Relaxed crystal structures

Rb3PdO2 (Pnnm), relaxed in r2SCAN:
{"group": "Pnnm", "cell": {"a": 6.057, "b": 11.057, "c": 4.53}, "sites": [["Rb", "2a", 0, 0, 0], ["Rb", "4g", 0.402, 0.2317, 0], ["Pd", "2c", 0, 0.5, 0], ["O", "4g", 0.2469, 0.6127, 0]]}

Ag4HgI6 (Cc), relaxed in r2SCAN:
{"group": "Cc", "cell": {"a": 13.719, "b": 7.921, "c": 15.701, "beta": 107.21}, "sites": [["Ag", "4a", 0, 0.0731, 0], ["Ag", "4a", 0.0759, 0.2429, 0.7255], ["Ag", "4a", 0.1559, 0.421, 0.4993], ["Ag", "4a", 0.2332, 0.2431, 0.2199], ["Hg", "4a", 0.3982, 0.2459, 0.7251], ["I", "4a", 0.0959, 0.4148, 0.2983], ["I", "4a", 0.1877, 0.235, 0.0362], ["I", "4a", 0.2648, 0.0809, 0.8047], ["I", "4a", 0.3422, 0.2356, 0.5395], ["I", "4a", 0.4271, 0.4175, 0.2984], ["I", "4a", 0.4944, 0.2326, 0.0418]]}

KAuSe (Cmcm), relaxed in r2SCAN:
{"group": "Cmcm", "cell": {"a": 6.515, "b": 8.131, "c": 6.799}, "sites": [["K", "4c", 0, 0.3625, 0.25], ["Au", "4a", 0, 0, 0], ["Se", "4c", 0, 0.7853, 0.25]]}

KAuSe2 (P4/mbm), relaxed in r2SCAN:
{"group": "P4/mbm", "cell": {"a": 7.773, "c": 3.694}, "sites": [["K", "2a", 0, 0, 0], ["Au", "2d", 0, 0.5, 0], ["Se", "4h", 0.1522, 0.6522, 0.5]]}
